Relaxed structures from a DFT study of these cases:
- an O vacancy with added NH near the interface of amorphous Al2O3 on amorphous InGa3Zn2O8
- an O vacancy near the interface of amorphous Al2O3 on amorphous InGa3Zn2O8

They can include metastable forms and reference structures, such as a clean host or a free molecule. Learned potentials proposed many of the starting structures, and made any amorphous part.

A periodic cell (Al52Ga30HIn10NO157Zn20, charge +1, net moment 1 μB), relaxed in r2SCAN:
271
Lattice="11 0 0 0 11 0 0 0 25.3497" pbc="T T T"
Ga 8.354 3.877 0.224
O 7.854 9.367 0.239
O 0.277 9.899 0.295
In 2.516 3.896 0.428
Zn 7.544 0.32 0.704
Zn 3.599 0.665 0.68
O 5.611 7.194 0.765
Ga 9.579 9.085 0.926
Ga 5.539 5.231 0.963
Ga 3.428 7.333 1.019
O 5.785 3.185 1.215
O 8.94 5.439 1.153
O 3.68 5.459 1.178
In 10.967 6.18 1.228
O 1.504 7.716 1.209
O 8.976 2.793 1.61
O 2.981 2.283 1.677
Zn 10.925 2.868 1.688
O 3.284 10.097 1.742
O 0.358 0.985 1.782
Zn 1.433 9.694 1.909
O 8.977 10.546 2.141
O 6.267 0.346 2.185
O 0.761 4.47 2.336
O 9.857 7.783 2.325
Ga 6.024 2.086 2.624
Zn 8.289 6.394 2.736
O 5.995 5.492 2.814
O 3.915 7.807 2.807
O 7.258 7.975 3.143
Ga 10.276 0.372 3.166
Zn 8.684 3.651 3.26
Ga 5.613 7.272 3.34
Ga 2.796 1.995 3.453
Ga 3.841 9.856 3.461
In 7.281 9.997 3.457
O 0.365 9.821 3.611
O 4.625 2.526 3.869
Zn 4.735 4.556 3.88
O 0.944 6.721 3.921
O 7.256 2.449 3.967
Ga 10.693 8.064 3.957
O 2.85 0.336 4.148
Ga 1.245 4.818 4.081
O 9.98 1.851 4.306
O 8.742 5.224 4.275
Zn 2.786 7.141 4.354
O 5.415 9.766 4.395
O 1.734 2.946 4.578
O 3.098 5.207 4.71
O 8.646 10.67 4.925
O 2.959 8.912 5.077
Zn 1.589 10.327 5.135
Ga 8.284 1.505 5.229
O 5.184 7.22 5.193
Ga 5.487 2.43 5.554
O 5.888 4.254 5.609
O 10.02 7.986 5.643
Zn 10.721 2.879 5.838
O 0.501 4.689 5.836
Ga 4.652 8.869 5.979
O 6.64 1.124 6.137
In 7.807 4.971 6.132
Zn 4.802 5.833 6.398
O 8.718 2.873 6.536
In 2.43 3.867 6.522
Zn 10.726 6.321 6.573
O 4.053 2.474 6.748
In 9.098 9.552 6.675
O 0.511 10.306 6.684
O 4.559 10.461 7.009
O 7.071 9.124 7.189
O 0.955 2.45 7.432
O 9.136 5.739 7.456
O 1.283 7.063 7.497
Ga 6.338 10.8 7.462
O 6.293 5.872 7.719
Zn 1.514 0.575 7.754
O 3.599 5.13 7.766
O 4.232 8.046 7.811
Ga 0.821 8.764 7.762
O 8.782 0.227 8.063
Ga 4.441 1.932 8.449
In 8.083 2.216 8.499
O 10.094 8.913 8.522
O 6.156 1.26 8.71
Zn 2.834 6.769 8.719
Ga 3.871 9.794 8.672
In 6.195 7.794 8.762
O 2.024 9.569 8.849
O 3.159 0.749 8.895
Ga 5.25 4.89 8.962
Ga 0.362 2.749 9.192
Zn 8.865 5.221 9.25
O 9.642 3.276 9.512
O 7.082 4.075 9.453
O 5.571 9.76 9.542
O 0.238 0.882 9.678
O 4.478 3.31 9.681
Ga 9.607 10.895 9.737
O 1.596 3.958 9.828
O 4.814 6.364 10
O 7.804 7.274 9.955
Ga 9.512 7.936 9.975
Zn 1.917 0.063 10.353
H 7.108 3.929 10.423
O 10.094 6.266 10.42
O 8.254 1.035 10.529
Zn 6.349 0.251 10.557
O 2.087 6.967 10.624
Ga 3.044 3.343 10.847
O 9.783 9.501 11.019
In 0.778 5.415 11.228
O 3.029 9.796 11.257
O 2.451 1.727 11.503
In 9.23 2.535 11.722
Zn 7.85 6.326 11.765
Ga 4.413 6.397 11.805
Ga 2.194 8.324 11.903
O 5.352 0.98 12.03
O 3.471 4.703 12.039
O 10.979 3.587 12.079
O 8.081 4.389 12.064
O 6.081 6.912 12.414
Zn 3.731 0.107 12.51
O 10.349 1.01 12.818
Ga 1.123 1.48 12.819
O 8.512 7.853 12.949
Ga 9.865 9.133 12.875
O 3.489 7.513 12.996
O 0.637 8.358 13.001
O 0.698 5.673 13.321
Ga 6.206 1.836 13.385
O 2.037 0.001 13.492
Ga 6.756 8.252 13.55
O 8.075 2.066 13.61
N 5.961 3.694 13.649
Zn 4.08 4.122 13.767
Al 7.878 4.1 13.824
O 6.59 10.049 13.781
Al 0.2 4.077 13.867
O 1.413 2.779 14.018
Al 0.734 7.099 14.298
O 9.722 10.028 14.468
Ga 9.467 0.936 14.602
O 9.555 4.013 14.561
O 7.557 5.646 14.747
Al 3.768 7.526 14.848
O 4.205 5.725 15.014
O 5.544 1.365 15.113
O 5.79 7.618 15.085
O 3.438 9.321 15.116
Al 2.071 10.475 15.157
O 2.115 6.857 15.307
O 10.362 7.31 15.345
Al 6.51 10.846 15.327
O 3.309 3.45 15.533
Al 5.911 5.785 15.559
Al 8.805 6.521 15.735
Al 1.536 2.527 15.811
O 0.848 4.312 15.815
O 8.097 0.379 15.928
O 10.59 1.918 15.867
Al 2.555 5.164 15.86
O 2.358 0.97 16.037
Al 9.988 9.016 15.991
O 0.732 9.673 16.038
O 8.294 8.232 16.096
Al 4.816 2.695 16.16
Al 9.87 3.576 16.371
O 5.895 4.109 16.39
O 5.794 9.807 16.528
Al 6.624 8.205 16.743
Al 4.13 9.373 16.768
O 8.174 2.883 16.949
O 9.06 5.191 16.91
O 4.125 7.657 17.031
O 6.744 6.354 17.149
Al 7.385 4.437 17.341
Al 8.051 1.226 17.488
O 2.651 5.312 17.607
O 4.405 1.968 17.669
O 2.97 10.22 17.657
O 1.642 2.593 17.76
Al 1.222 9.643 17.773
Al 2.776 1.049 17.92
O 10.27 9.14 18.084
O 10.422 3.489 18.185
Al 2.945 6.985 18.155
O 1.488 7.976 18.238
O 6.625 0.626 18.337
Al 1.297 4.348 18.373
O 9.458 0.837 18.487
Al 0.02 1.822 18.533
O 6.925 8.527 18.469
O 0.995 0.235 18.576
O 0.223 5.743 18.598
Al 9.562 5.069 18.949
Al 7.339 6.827 18.931
Al 10.846 7.449 18.956
O 7.602 4.79 19.068
O 9.089 6.877 19.065
Al 5.231 1.57 19.221
Al 9.548 10.264 19.343
Al 6.469 10.064 19.383
O 4.811 9.362 19.649
O 3.49 0.959 19.674
O 3.547 6.804 19.783
O 6.058 2.92 20.14
O 1.986 4.25 20.084
O 6.049 6.442 20.091
O 0.57 1.916 20.245
O 8.054 10.083 20.223
Al 1.083 0.167 20.477
Al 6.233 4.706 20.535
O 5.8 0.467 20.63
Al 4.996 7.839 20.638
O 2.201 9.758 20.596
O 9.873 4.713 20.675
O 0.272 7.515 20.679
Al 3.881 10.492 20.68
Al 3.032 5.507 20.84
O 10.537 10.334 20.768
Al 1.398 3.037 21.26
O 4.461 4.613 21.407
Al 6.66 1.819 21.493
Al 0.125 5.844 21.54
Al 1.819 8.163 21.538
O 6.339 8.589 21.616
O 1.88 6.258 21.937
O 3.681 8.193 21.893
Al 7.699 9.575 21.892
O 8.341 2.348 21.975
O 7.274 4.885 22.038
Al 8.962 4.215 22.147
O 1.094 0.42 22.276
O 2.773 2.453 22.269
O 0.491 3.981 22.402
O 4.004 10.933 22.493
Al 10.716 10.186 22.592
Al 4.216 3.398 22.675
O 9.188 9.062 22.722
O 9.861 6.038 22.775
O 7.194 0.105 22.856
O 5.707 2.462 22.855
O 0.91 8.842 23.046
Al 2.568 0.824 23.054
Al 8.533 1.366 23.468
Al 6.654 5.767 23.454
O 5.079 6.391 23.473
Al 4.284 7.911 23.497
Al 5.464 10.803 23.534
Al 9.319 7.478 23.553
O 10.031 0.478 23.888
O 9.321 3.761 23.947
Al 0.086 3.965 24.078
O 7.653 7.112 24.058
O 5.453 9.144 24.16
O 4.104 3.491 24.437
O 2.152 0.55 24.71
O 2.957 8.017 24.657
Al 5.757 2.6 24.775
O 6.689 4.576 24.836
Al 1.131 8.395 24.789
O 5.178 0.865 24.915
O 7.584 1.923 24.873
O 0.972 5.164 25.003
O 10.34 7.706 24.994
O 0.558 2.596 25.098
Al 6.642 8.191 25.08
Al 0.443 0.751 25.244

A periodic cell (Al52Ga30HIn10NO157Zn20, charge +1, net moment 1 μB), relaxed in r2SCAN:
271
Lattice="11 0 0 0 11 0 0 0 25.3497" pbc="T T T"
Ga 8.35 3.893 0.228
O 7.846 9.374 0.231
O 0.269 9.902 0.29
In 2.51 3.901 0.433
Zn 7.533 0.327 0.712
Zn 3.593 0.667 0.684
O 5.594 7.196 0.734
Ga 9.57 9.093 0.924
Ga 5.534 5.239 0.969
Ga 3.432 7.34 1.014
O 5.78 3.197 1.213
O 3.674 5.465 1.173
O 8.932 5.455 1.157
In 10.964 6.189 1.24
O 1.503 7.722 1.206
O 8.969 2.813 1.614
O 2.973 2.284 1.675
Zn 10.917 2.867 1.689
O 3.275 10.088 1.728
O 0.344 0.984 1.78
Zn 1.421 9.701 1.907
O 8.962 10.557 2.133
O 6.25 0.362 2.193
O 0.757 4.468 2.33
O 9.845 7.796 2.324
Ga 6.022 2.108 2.628
Zn 8.277 6.405 2.744
O 5.993 5.511 2.815
O 3.917 7.806 2.804
O 7.246 7.987 3.141
Ga 10.255 0.383 3.167
Zn 8.686 3.683 3.264
Ga 5.607 7.284 3.375
Ga 3.835 9.85 3.447
Ga 2.799 2.007 3.454
In 7.264 10.01 3.456
O 0.349 9.831 3.604
O 4.62 2.553 3.864
Zn 4.735 4.587 3.899
O 0.913 6.718 3.905
O 7.258 2.484 3.954
Ga 10.678 8.074 3.959
O 2.863 0.34 4.133
Ga 1.231 4.81 4.078
O 9.976 1.87 4.301
O 8.73 5.25 4.295
Zn 2.761 7.134 4.328
O 5.401 9.733 4.392
O 1.727 2.941 4.581
O 3.072 5.21 4.683
O 8.638 10.699 4.903
O 2.928 8.904 5.058
Zn 1.584 10.348 5.109
Ga 8.276 1.538 5.222
O 5.159 7.198 5.213
Ga 5.464 2.459 5.555
O 5.879 4.271 5.626
O 10.017 8.01 5.652
O 0.484 4.69 5.829
Zn 10.698 2.887 5.854
Ga 4.603 8.845 5.976
O 6.613 1.133 6.084
In 7.805 4.985 6.165
O 8.703 2.89 6.537
In 2.424 3.875 6.516
Zn 4.789 5.829 6.461
Zn 10.712 6.32 6.567
O 4.032 2.452 6.741
In 9.088 9.593 6.655
O 0.516 10.324 6.662
O 4.524 10.439 6.995
O 7.067 9.159 7.187
O 0.953 2.447 7.428
Ga 6.303 10.821 7.383
O 9.146 5.753 7.495
O 1.252 7.062 7.512
Zn 1.546 0.579 7.723
O 6.313 5.911 7.725
Ga 0.825 8.776 7.725
O 3.574 5.105 7.769
O 4.195 8.028 7.805
O 8.806 0.284 8.018
Ga 4.432 1.942 8.452
In 8.028 2.252 8.533
O 10.098 8.969 8.513
O 6.129 1.21 8.687
Zn 2.825 6.705 8.707
In 6.164 7.817 8.743
Ga 3.85 9.783 8.671
O 2.006 9.58 8.832
O 3.15 0.754 8.895
Ga 5.46 4.832 9.054
Ga 0.372 2.72 9.184
Zn 8.796 5.122 9.246
O 7.135 4.012 9.455
O 9.663 3.219 9.558
O 5.497 9.714 9.586
O 0.235 0.87 9.701
O 4.48 3.306 9.683
Ga 9.625 10.848 9.665
O 1.574 3.944 9.865
Ga 9.527 7.941 9.928
O 4.859 6.323 10.011
O 7.773 7.455 9.971
Zn 1.906 0.055 10.345
Zn 6.345 0.199 10.518
O 8.253 0.939 10.525
O 9.961 6.244 10.474
O 2.02 6.94 10.598
Ga 3.056 3.351 10.846
O 9.847 9.484 11.007
In 0.702 5.399 11.207
O 2.993 9.773 11.249
H 7.379 4.192 11.4
O 2.463 1.725 11.509
In 9.297 2.371 11.683
Zn 7.904 6.516 11.715
Ga 4.461 6.38 11.808
Ga 2.183 8.283 11.879
O 5.364 0.936 12.01
O 3.512 4.695 12.049
O 10.883 3.599 12.105
O 8.059 4.456 12.058
O 6.118 6.906 12.448
Zn 3.754 0.053 12.485
O 10.403 0.939 12.846
Ga 1.178 1.434 12.844
Ga 9.903 9.169 12.864
O 3.507 7.502 12.97
O 8.536 7.896 12.999
O 0.65 8.351 13.009
O 0.689 5.66 13.307
Ga 6.215 1.777 13.364
O 2.091 10.975 13.515
O 8.098 2.068 13.557
N 5.968 3.642 13.634
Ga 6.769 8.269 13.583
Zn 4.094 4.107 13.771
O 6.585 10.065 13.803
Al 0.186 4.068 13.865
Al 7.863 4.06 13.867
O 1.402 2.772 14.01
Al 0.732 7.084 14.29
O 9.73 10.016 14.489
Ga 9.493 0.913 14.626
O 9.539 4.013 14.561
O 7.549 5.625 14.753
Al 3.774 7.515 14.822
O 4.217 5.719 15.006
O 5.556 1.369 15.114
O 5.798 7.618 15.1
O 3.461 9.297 15.13
Al 2.101 10.456 15.181
O 2.124 6.846 15.287
O 10.37 7.29 15.353
Al 6.508 10.848 15.355
O 3.309 3.446 15.529
Al 5.91 5.791 15.578
Al 8.806 6.51 15.734
Al 1.536 2.526 15.808
O 0.841 4.308 15.802
O 8.099 0.394 15.927
O 10.593 1.921 15.868
Al 2.555 5.16 15.854
O 2.359 0.971 16.037
Al 10.003 8.995 15.999
O 0.747 9.658 16.042
O 8.301 8.22 16.101
Al 4.817 2.693 16.162
Al 9.873 3.579 16.379
O 5.897 4.107 16.391
O 5.801 9.799 16.549
Al 6.637 8.199 16.761
Al 4.142 9.344 16.79
O 8.174 2.883 16.946
O 9.062 5.188 16.913
O 4.139 7.633 17.055
O 6.75 6.348 17.159
Al 7.386 4.437 17.349
Al 8.053 1.229 17.496
O 2.648 5.303 17.602
O 2.97 10.215 17.641
O 4.407 1.964 17.668
O 1.643 2.593 17.757
Al 1.227 9.635 17.78
Al 2.777 1.044 17.919
O 10.275 9.133 18.084
O 10.423 3.484 18.188
Al 2.947 6.97 18.164
O 1.492 7.967 18.241
O 6.628 0.622 18.338
Al 1.301 4.343 18.382
O 9.465 0.834 18.482
Al 0.025 1.819 18.534
O 6.937 8.519 18.485
O 1 0.234 18.573
O 0.225 5.736 18.596
Al 7.345 6.819 18.948
Al 9.566 5.063 18.958
Al 10.851 7.441 18.961
O 7.607 4.784 19.075
O 9.095 6.87 19.074
Al 5.232 1.562 19.222
Al 9.553 10.263 19.341
Al 6.468 10.054 19.4
O 4.802 9.356 19.631
O 3.489 0.951 19.669
O 3.545 6.793 19.792
O 6.062 2.909 20.141
O 1.984 4.249 20.092
O 6.045 6.433 20.094
O 0.573 1.915 20.244
O 8.061 10.099 20.224
Al 1.086 0.166 20.477
Al 6.227 4.696 20.543
O 5.796 0.457 20.629
Al 4.993 7.835 20.632
O 2.198 9.755 20.589
O 9.878 4.707 20.68
O 0.278 7.507 20.682
Al 3.879 10.483 20.679
O 10.542 10.33 20.765
Al 3.033 5.502 20.853
Al 1.394 3.034 21.267
O 4.46 4.599 21.404
Al 6.661 1.806 21.499
Al 1.818 8.164 21.541
Al 0.129 5.838 21.552
O 6.345 8.606 21.578
O 1.885 6.26 21.949
O 3.682 8.208 21.886
Al 7.703 9.585 21.891
O 8.341 2.35 21.976
O 7.272 4.883 22.038
Al 8.958 4.215 22.15
O 1.093 0.42 22.273
O 2.771 2.45 22.269
O 0.494 3.985 22.409
O 4 10.936 22.49
Al 10.715 10.189 22.593
Al 4.214 3.391 22.677
O 9.187 9.066 22.72
O 7.19 0.115 22.849
O 9.857 6.038 22.776
O 5.704 2.455 22.855
O 0.908 8.844 23.044
Al 2.565 0.823 23.056
O 5.076 6.396 23.432
Al 8.534 1.377 23.474
Al 6.649 5.771 23.451
Al 4.279 7.913 23.492
Al 5.46 10.812 23.533
Al 9.317 7.481 23.554
O 10.029 0.483 23.884
O 9.317 3.76 23.948
O 7.647 7.119 24.048
Al 0.082 3.968 24.085
O 5.455 9.147 24.14
O 4.1 3.492 24.437
O 2.953 8.019 24.65
O 2.147 0.549 24.71
Al 5.753 2.603 24.779
O 6.685 4.585 24.834
Al 1.127 8.397 24.79
O 5.173 0.866 24.917
O 7.577 1.926 24.876
O 0.963 5.17 25.007
O 10.335 7.71 24.994
O 0.556 2.598 25.098
Al 6.638 8.198 25.071
Al 0.439 0.754 25.245

A periodic cell (Al52Ga30HIn10NO157Zn20, charge +1, net moment 1 μB), relaxed in r2SCAN:
271
Lattice="11 0 0 0 11 0 0 0 25.3497" pbc="T T T"
O 7.827 9.37 0.209
Ga 8.293 3.9 0.273
O 0.257 9.908 0.281
In 2.488 3.906 0.455
Zn 7.495 0.308 0.637
Zn 3.579 0.648 0.689
O 5.547 7.212 0.654
Ga 9.559 9.094 0.907
Ga 5.511 5.258 0.96
Ga 3.446 7.369 0.989
O 3.659 5.482 1.146
O 8.947 5.466 1.095
O 5.8 3.206 1.204
In 10.983 6.2 1.232
O 1.511 7.735 1.176
O 8.965 2.815 1.618
O 2.991 2.272 1.661
Zn 10.908 2.854 1.713
O 3.295 10.03 1.684
O 0.345 0.978 1.798
Zn 1.427 9.708 1.895
O 8.974 10.557 2.092
O 6.255 0.352 2.163
O 0.794 4.452 2.28
O 9.855 7.791 2.296
Ga 6.043 2.096 2.61
Zn 8.281 6.37 2.716
O 6.01 5.532 2.783
O 3.948 7.783 2.798
O 7.271 7.972 3.085
Ga 10.246 0.355 3.187
Zn 8.721 3.621 3.311
Ga 2.841 1.991 3.442
Ga 5.637 7.292 3.421
Ga 3.873 9.794 3.407
In 7.293 9.999 3.405
O 0.379 9.823 3.596
O 4.652 2.548 3.847
O 0.947 6.705 3.82
Zn 4.79 4.585 3.901
Ga 10.713 8.056 3.919
O 7.269 2.439 3.957
Ga 1.258 4.795 4.031
O 2.934 0.306 4.078
O 9.983 1.887 4.288
O 8.741 5.231 4.264
Zn 2.783 7.107 4.321
O 5.447 9.64 4.34
O 1.745 2.916 4.546
O 3.092 5.188 4.614
O 8.717 10.677 4.826
O 2.984 8.868 5.051
Zn 1.663 10.334 5.078
Ga 8.304 1.5 5.236
O 5.22 7.135 5.25
Ga 5.525 2.427 5.528
O 5.925 4.25 5.601
O 10.061 7.98 5.606
O 0.496 4.7 5.764
Zn 10.714 2.901 5.858
O 6.639 1.054 6.039
Ga 4.665 8.803 5.968
In 7.848 4.964 6.156
O 8.721 2.874 6.531
In 2.456 3.87 6.451
Zn 4.837 5.761 6.526
Zn 10.776 6.325 6.574
In 9.111 9.538 6.585
O 4.086 2.448 6.708
O 0.672 10.342 6.664
O 4.583 10.403 6.966
O 7.104 9.111 7.127
O 1.025 2.487 7.39
Ga 6.362 10.787 7.408
O 9.2 5.732 7.463
O 1.306 7.093 7.502
Zn 1.63 0.626 7.722
O 3.495 5.115 7.711
Ga 0.946 8.819 7.731
O 6.377 5.803 7.762
O 4.277 7.993 7.809
O 8.859 0.257 7.895
Ga 4.504 1.975 8.421
O 10.172 8.978 8.416
O 6.21 1.249 8.65
In 8.146 2.226 8.554
Zn 2.869 6.696 8.682
In 6.246 7.774 8.707
Ga 3.931 9.761 8.651
O 3.25 0.743 8.858
O 2.118 9.49 8.948
Ga 0.497 2.705 9.171
Ga 5.705 4.801 9.226
Zn 9.006 5.079 9.244
O 0.386 0.813 9.544
O 9.791 3.164 9.518
O 5.63 9.741 9.494
Ga 9.772 10.765 9.495
O 7.338 3.991 9.605
O 4.575 3.329 9.669
Ga 9.668 7.897 9.848
O 1.669 3.921 9.923
O 7.916 7.385 9.861
O 5.025 6.307 10.042
O 10.302 6.245 10.2
Zn 2.106 0.094 10.388
O 8.382 0.844 10.406
Zn 6.412 0.242 10.485
O 2.348 6.896 10.758
Ga 3.174 3.33 10.883
O 9.943 9.434 10.868
In 0.818 5.366 11.232
H 7.722 4.46 11.307
O 3.17 9.795 11.34
O 2.518 1.74 11.51
In 9.534 2.014 11.69
Ga 4.274 6.505 11.742
Zn 7.703 6.893 11.702
O 5.481 0.989 11.985
Ga 2.206 8.392 11.962
O 10.728 3.597 12.101
O 3.586 4.693 12.081
O 8.087 4.96 12.075
O 5.933 7.178 12.431
O 10.75 0.45 12.468
Ga 9.992 9.516 12.763
Zn 4.207 10.677 12.776
Ga 1.41 1.185 12.889
O 8.382 8.342 12.92
O 0.609 8.385 12.99
O 3.435 7.566 13.104
O 0.645 5.607 13.307
O 8.276 1.598 13.431
Ga 6.382 1.757 13.361
N 6.209 3.634 13.6
Ga 6.634 8.424 13.628
O 2.406 10.872 13.654
Al 0.085 3.993 13.836
Zn 4.341 4.197 13.757
Al 7.898 4.464 13.766
O 6.046 10.165 13.886
O 1.154 2.565 14.011
Al 0.69 7.078 14.247
O 9.727 10.111 14.543
O 9.415 3.961 14.551
O 7.528 5.848 14.78
Ga 9.295 0.881 14.864
Al 3.726 7.539 14.928
O 4.237 5.761 15.018
O 5.506 1.507 15.115
O 5.809 7.717 15.207
O 2.059 6.812 15.295
O 10.322 7.304 15.318
Al 2.193 10.426 15.343
O 3.269 3.472 15.413
O 3.495 9.251 15.367
Al 6.238 10.926 15.476
O 0.764 4.258 15.723
Al 5.887 5.92 15.677
Al 1.436 2.505 15.793
Al 2.493 5.126 15.797
Al 8.767 6.599 15.854
O 7.884 0.367 16.017
O 10.462 1.898 15.96
Al 10.029 9.017 15.959
O 2.313 1.012 16.08
O 0.738 9.653 16.084
Al 4.748 2.782 16.181
O 8.338 8.323 16.195
Al 9.767 3.567 16.389
O 5.845 4.202 16.422
O 5.729 9.823 16.709
Al 6.684 8.298 16.834
O 9.008 5.182 16.915
O 8.083 2.873 16.993
O 4.102 7.526 17.141
Al 4.124 9.262 17.107
O 6.797 6.417 17.206
Al 7.335 4.439 17.386
Al 7.926 1.23 17.585
O 2.571 5.235 17.559
O 4.344 2.032 17.689
O 2.863 10.255 17.652
O 1.558 2.61 17.756
Al 1.153 9.635 17.842
Al 2.705 1.088 17.935
O 10.35 3.5 18.196
Al 2.848 6.879 18.168
O 10.271 9.136 18.168
O 1.462 7.957 18.271
O 6.528 0.63 18.423
Al 1.237 4.329 18.399
O 9.394 0.844 18.481
Al 10.942 1.829 18.532
O 0.914 0.256 18.591
O 0.189 5.747 18.588
O 6.931 8.531 18.574
Al 9.532 5.067 18.964
Al 7.311 6.822 19.003
Al 10.81 7.449 18.994
O 7.564 4.781 19.106
O 9.061 6.863 19.091
Al 5.161 1.567 19.252
Al 9.516 10.294 19.368
O 4.65 9.343 19.469
Al 6.395 9.995 19.56
O 3.389 0.981 19.675
O 3.482 6.742 19.786
O 1.932 4.256 20.106
O 5.988 6.413 20.115
O 0.498 1.942 20.246
O 6.039 2.859 20.197
O 8.037 10.242 20.262
Al 1.034 0.195 20.482
Al 4.897 7.824 20.532
Al 6.179 4.656 20.562
O 2.131 9.769 20.582
O 5.629 0.408 20.65
O 9.864 4.726 20.681
O 0.228 7.488 20.718
Al 3.822 10.491 20.661
O 10.505 10.344 20.792
Al 2.992 5.485 20.888
Al 1.357 3.026 21.272
O 6.291 8.771 21.297
O 4.418 4.568 21.405
Al 1.765 8.185 21.542
Al 6.644 1.698 21.565
Al 0.11 5.823 21.587
O 3.654 8.239 21.829
Al 7.659 9.658 21.899
O 8.324 2.378 21.95
O 7.245 4.888 22.037
O 1.861 6.273 21.98
Al 8.919 4.226 22.111
O 1.039 0.464 22.277
O 2.732 2.457 22.282
O 0.468 3.991 22.414
O 3.916 10.923 22.5
Al 10.665 10.23 22.609
Al 4.187 3.374 22.689
O 9.132 9.086 22.728
O 7.064 0.151 22.778
O 9.813 5.984 22.822
O 5.674 2.447 22.874
O 0.868 8.877 23.037
Al 2.514 0.832 23.066
O 5.049 6.415 23.33
Al 6.612 5.78 23.435
Al 4.242 7.921 23.442
Al 9.292 7.484 23.544
Al 5.401 10.831 23.502
Al 8.72 1.728 23.565
O 10.022 0.553 23.921
O 9.302 3.597 23.931
O 7.607 7.145 23.988
O 5.463 9.138 24.032
Al 0.074 3.968 24.092
O 4.079 3.49 24.448
O 2.938 8.039 24.611
O 2.126 0.551 24.721
Al 5.719 2.586 24.781
O 6.675 4.626 24.829
Al 1.115 8.415 24.776
O 5.159 0.845 24.924
O 7.545 1.959 24.883
O 0.947 5.184 24.985
O 10.32 7.72 24.971
Al 6.613 8.216 25.029
O 0.556 2.61 25.113
Al 0.431 0.76 25.274
